Relaxed structures: Fm-3m CaS(100) on P-4m2 AlInAs2(001) [zincblende (100)]

2 cells of CaS(100) on 2 of AlInAs2(001), with [010] along [110]; the film is strained by +3.0% and +3.0% in the plane and −0.9% along its normal. The learned potential PET-MAD placed the film on the substrate, for up to three pairs of terminations. DFT then relaxed up to 6 Å on each side of the interface, with the rest of the substrate held and the rest of the film rigid, and the same atoms of each slab alone.

The interface (8 Al, 16 As, 14 Ca, 8 In and 14 S atoms), relaxed in r2SCAN+rVV10:
60
Lattice="4.1398 4.1398 0 -4.1398 4.1398 0 0 0 53.76" pbc="T T F"
In -0.003 0.006 6.57
As 0 2.473 6.769
As 0.002 5.818 6.77
Al -2.069 6.206 8.197
Al 2.068 6.207 8.199
As -2.086 4.137 9.572
As 2.087 4.136 9.571
In 0 0 11.168
In 0 4.14 11.168
As 0 2.07 12.769
As 0 6.21 12.769
Al -2.07 2.07 14.117
Al 2.07 2.07 14.117
As -2.07 4.14 15.466
As 2.07 4.14 15.466
In 0 0 17.067
In 0 4.14 17.067
As 0 2.07 18.667
As 0 6.21 18.667
Al -2.07 2.07 20.016
Al 2.07 2.07 20.016
As -2.07 4.14 21.364
As 2.07 4.14 21.364
In 0 0 22.965
In 0 4.14 22.965
As -0.001 6.198 24.548
As 0 2.086 24.568
Al -2.052 6.208 25.917
Al 2.051 6.208 25.916
As -2.427 4.151 27.3
As 2.425 4.151 27.3
In -0.001 3.995 27.968
S -0.001 2.389 30.257
Ca -2.223 4.335 30.335
Ca 2.221 4.335 30.334
S -0.001 6.251 30.298
Ca -0.001 2.318 33.114
S -2.115 4.341 33.117
S 2.114 4.341 33.117
Ca -0.001 6.366 33.097
S 0 2.271 35.92
Ca -2.07 4.341 35.92
Ca 2.07 4.341 35.92
S 0 6.411 35.92
Ca 0 2.271 38.736
S -2.07 4.341 38.736
S 2.07 4.341 38.736
Ca 0 6.411 38.736
S 0 2.271 41.552
Ca -2.07 4.341 41.552
Ca 2.07 4.341 41.552
S 0 6.411 41.552
Ca 0.001 2.27 44.384
S -2.072 4.34 44.353
S 2.068 4.34 44.353
Ca 0.001 6.41 44.384
Ca -2.068 4.338 47.108
Ca 2.072 4.338 47.108
S 0.001 2.269 47.194
S 0.001 6.409 47.194

The strained slab of Fm-3m CaS(100) alone (14 Ca and 14 S atoms), relaxed in r2SCAN+rVV10:
28
Lattice="4.1398 4.1398 0 -4.1398 4.1398 0 0 0 30.24" pbc="T T F"
S 0.001 2.284 6.661
Ca -2.068 4.351 6.747
Ca 2.07 4.353 6.747
S 0.001 6.422 6.661
Ca 0.002 2.282 9.473
S -2.071 4.355 9.504
S 2.07 4.355 9.504
Ca 0 6.423 9.472
S 0.001 2.286 12.305
Ca -2.069 4.356 12.305
Ca 2.071 4.356 12.305
S 0.001 6.426 12.305
Ca 0.001 2.286 15.121
S -2.069 4.356 15.121
S 2.071 4.356 15.121
Ca 0.001 6.426 15.121
S 0.001 2.286 17.937
Ca -2.069 4.356 17.937
Ca 2.071 4.356 17.937
S 0.001 6.426 17.937
S -2.071 4.355 20.738
S 2.069 4.355 20.738
Ca 0.002 2.284 20.769
Ca 0.002 6.424 20.769
Ca -2.067 4.352 23.493
Ca 2.073 4.352 23.493
S 0.002 2.284 23.579
S 0.002 6.423 23.579
